Relaxed structures from a DFT study of atomic Cl adsorbed on Co/Si-terminated CoSi2(110)

They can include metastable forms and reference structures, such as a clean host or a free molecule. Learned potentials proposed many of the starting structures, and made any amorphous part.

A slab (ClCo30Si60), relaxed in rev-vdW-DF2 with the first 54 atoms held:
91
Lattice="11.3475 0 0 -3.7825 10.6985 0 0 0 22.5" pbc="T T F"
Co 0 0 6
Si 6.935 0.446 6
Si 9.456 1.337 6
Co 5.043 1.783 6
Si 0.63 2.229 6
Si 3.152 3.12 6
Co -1.261 3.566 6
Si 5.674 4.012 6
Si 8.195 4.904 6
Co 3.783 5.349 6
Si -0.63 5.795 6
Si 1.891 6.687 6
Co -2.522 7.132 6
Si 4.413 7.578 6
Si 6.935 8.47 6
Co 2.522 8.915 6
Si -1.891 9.361 6
Si 0.63 10.253 6
Si 1.261 0.446 7.891
Co 8.195 0.892 7.891
Si 3.783 1.337 7.891
Si 6.304 2.229 7.891
Co 1.891 2.675 7.891
Si 8.826 3.12 7.891
Si 0 4.012 7.891
Co 6.935 4.458 7.891
Si 2.522 4.904 7.891
Si 5.043 5.795 7.891
Co 0.63 6.241 7.891
Si 7.565 6.687 7.891
Si -1.261 7.578 7.891
Co 5.674 8.024 7.891
Si 1.261 8.47 7.891
Si 3.782 9.361 7.891
Co -0.63 9.807 7.891
Si 6.304 10.253 7.891
Co 0 0 9.783
Si 6.935 0.446 9.783
Si 9.456 1.337 9.783
Co 5.043 1.783 9.783
Si 0.63 2.229 9.783
Si 3.152 3.12 9.783
Co -1.261 3.566 9.783
Si 5.674 4.012 9.783
Si 8.195 4.904 9.783
Co 3.783 5.349 9.783
Si -0.63 5.795 9.783
Si 1.891 6.687 9.783
Co -2.522 7.132 9.783
Si 4.413 7.578 9.783
Si 6.935 8.47 9.783
Co 2.522 8.915 9.783
Si -1.891 9.361 9.783
Si 0.63 10.253 9.783
Co 1.859 2.688 11.623
Co 6.931 4.448 11.62
Co 0.635 6.233 11.62
Co -0.618 9.803 11.613
Si 1.278 0.453 11.669
Si 3.764 1.35 11.684
Si 6.277 2.239 11.702
Si 8.842 3.148 11.713
Si -0.046 4.015 11.742
Si 2.53 4.901 11.697
Si 5.026 5.77 11.707
Si 7.581 6.689 11.686
Si -1.261 7.569 11.694
Co 5.668 8.004 11.664
Si 1.268 8.46 11.691
Si 3.776 9.354 11.688
Si 6.322 10.213 11.658
Co 8.216 0.908 11.764
Si 6.795 0.403 13.457
Si 9.601 1.323 13.496
Si 8.092 4.967 13.517
Si 4.373 7.559 13.507
Si 6.989 8.492 13.51
Si -1.847 9.349 13.534
Co -3.73 10.695 13.51
Co 4.985 1.8 13.559
Si 0.66 2.261 13.59
Si 3.059 3.104 13.562
Si 5.7 4.026 13.559
Co 3.773 5.321 13.576
Si -0.554 5.836 13.554
Si 1.857 6.643 13.558
Co -2.502 7.118 13.572
Co 2.498 8.889 13.563
Si 0.578 10.24 13.555
Co 10.025 3.673 13.652
Cl 9.041 2.35 15.383

A slab (ClCo30Si60), relaxed in rev-vdW-DF2 with the first 54 atoms held:
91
Lattice="11.3475 0 0 -3.7825 10.6985 0 0 0 22.5" pbc="T T F"
Co 0 0 6
Si 6.935 0.446 6
Si 9.456 1.337 6
Co 5.043 1.783 6
Si 0.63 2.229 6
Si 3.152 3.12 6
Co -1.261 3.566 6
Si 5.674 4.012 6
Si 8.195 4.904 6
Co 3.783 5.349 6
Si -0.63 5.795 6
Si 1.891 6.687 6
Co -2.522 7.132 6
Si 4.413 7.578 6
Si 6.935 8.47 6
Co 2.522 8.915 6
Si -1.891 9.361 6
Si 0.63 10.253 6
Si 1.261 0.446 7.891
Co 8.195 0.892 7.891
Si 3.783 1.337 7.891
Si 6.304 2.229 7.891
Co 1.891 2.675 7.891
Si 8.826 3.12 7.891
Si 0 4.012 7.891
Co 6.935 4.458 7.891
Si 2.522 4.904 7.891
Si 5.043 5.795 7.891
Co 0.63 6.241 7.891
Si 7.565 6.687 7.891
Si -1.261 7.578 7.891
Co 5.674 8.024 7.891
Si 1.261 8.47 7.891
Si 3.782 9.361 7.891
Co -0.63 9.807 7.891
Si 6.304 10.253 7.891
Co 0 0 9.783
Si 6.935 0.446 9.783
Si 9.456 1.337 9.783
Co 5.043 1.783 9.783
Si 0.63 2.229 9.783
Si 3.152 3.12 9.783
Co -1.261 3.566 9.783
Si 5.674 4.012 9.783
Si 8.195 4.904 9.783
Co 3.783 5.349 9.783
Si -0.63 5.795 9.783
Si 1.891 6.687 9.783
Co -2.522 7.132 9.783
Si 4.413 7.578 9.783
Si 6.935 8.47 9.783
Co 2.522 8.915 9.783
Si -1.891 9.361 9.783
Si 0.63 10.253 9.783
Co 8.189 0.898 11.628
Co 1.888 2.684 11.639
Co 6.934 4.457 11.626
Co 0.634 6.233 11.638
Co 5.68 8.017 11.627
Si 1.249 0.461 11.696
Si 3.78 1.352 11.693
Si 6.305 2.229 11.679
Si 8.837 3.125 11.698
Si -0.015 4.007 11.705
Si 2.536 4.91 11.705
Si 5.032 5.791 11.698
Si 7.564 6.686 11.68
Si -1.259 7.562 11.693
Si 1.272 8.454 11.696
Si 3.79 9.367 11.679
Co -0.63 9.806 11.724
Si 6.296 10.247 11.679
Co 11.29 0.004 13.532
Si 9.406 1.342 13.546
Co 5.079 1.819 13.531
Si 0.629 2.224 13.531
Si 3.157 3.113 13.53
Si 5.7 4.045 13.543
Si 8.168 4.872 13.544
Si -0.632 5.802 13.531
Si 1.891 6.689 13.531
Co 8.793 7.097 13.533
Si 4.465 7.574 13.548
Co 2.577 8.909 13.533
Si -1.989 9.33 13.492
Si 0.727 10.286 13.492
Si 6.967 0.46 13.589
Co 10.08 3.563 13.58
Co 3.789 5.353 13.58
Si 6.901 8.453 13.589
Cl -0.627 9.809 15.38

A slab (ClCo30Si60), relaxed in rev-vdW-DF2 with the first 54 atoms held:
91
Lattice="11.3475 0 0 -3.7825 10.6985 0 0 0 22.5" pbc="T T F"
Co 0 0 6
Si 6.935 0.446 6
Si 9.456 1.337 6
Co 5.043 1.783 6
Si 0.63 2.229 6
Si 3.152 3.12 6
Co -1.261 3.566 6
Si 5.674 4.012 6
Si 8.195 4.904 6
Co 3.783 5.349 6
Si -0.63 5.795 6
Si 1.891 6.687 6
Co -2.522 7.132 6
Si 4.413 7.578 6
Si 6.935 8.47 6
Co 2.522 8.915 6
Si -1.891 9.361 6
Si 0.63 10.253 6
Si 1.261 0.446 7.891
Co 8.195 0.892 7.891
Si 3.783 1.337 7.891
Si 6.304 2.229 7.891
Co 1.891 2.675 7.891
Si 8.826 3.12 7.891
Si 0 4.012 7.891
Co 6.935 4.458 7.891
Si 2.522 4.904 7.891
Si 5.043 5.795 7.891
Co 0.63 6.241 7.891
Si 7.565 6.687 7.891
Si -1.261 7.578 7.891
Co 5.674 8.024 7.891
Si 1.261 8.47 7.891
Si 3.782 9.361 7.891
Co -0.63 9.807 7.891
Si 6.304 10.253 7.891
Co 0 0 9.783
Si 6.935 0.446 9.783
Si 9.456 1.337 9.783
Co 5.043 1.783 9.783
Si 0.63 2.229 9.783
Si 3.152 3.12 9.783
Co -1.261 3.566 9.783
Si 5.674 4.012 9.783
Si 8.195 4.904 9.783
Co 3.783 5.349 9.783
Si -0.63 5.795 9.783
Si 1.891 6.687 9.783
Co -2.522 7.132 9.783
Si 4.413 7.578 9.783
Si 6.935 8.47 9.783
Co 2.522 8.915 9.783
Si -1.891 9.361 9.783
Si 0.63 10.253 9.783
Co 8.185 0.898 11.616
Co 1.892 2.686 11.634
Co 6.931 4.451 11.619
Co 0.637 6.233 11.642
Co 5.678 8.019 11.631
Si 1.249 0.461 11.701
Si 3.779 1.353 11.69
Si 6.297 2.227 11.691
Si 8.834 3.123 11.697
Si -0.014 4.004 11.705
Si 2.541 4.91 11.708
Si 5.034 5.788 11.699
Si 7.553 6.678 11.668
Si -1.26 7.562 11.699
Si 1.275 8.453 11.692
Si 3.785 9.364 11.687
Co -0.638 9.803 11.741
Si 6.288 10.247 11.67
Si 0.763 10.296 13.445
Co 11.266 0.026 13.513
Si 0.629 2.234 13.528
Si 3.146 3.11 13.535
Si 5.713 4.04 13.55
Si -0.646 5.785 13.519
Si 1.899 6.689 13.528
Co 8.778 7.065 13.511
Si 4.465 7.576 13.544
Si -2.004 9.323 13.538
Si 6.985 0.47 13.58
Si 9.373 1.342 13.56
Co 5.06 1.81 13.552
Co 10.073 3.553 13.578
Si 8.147 4.845 13.564
Co 3.793 5.349 13.583
Si 6.914 8.463 13.589
Co 2.564 8.91 13.553
Cl -1.127 9.627 15.507
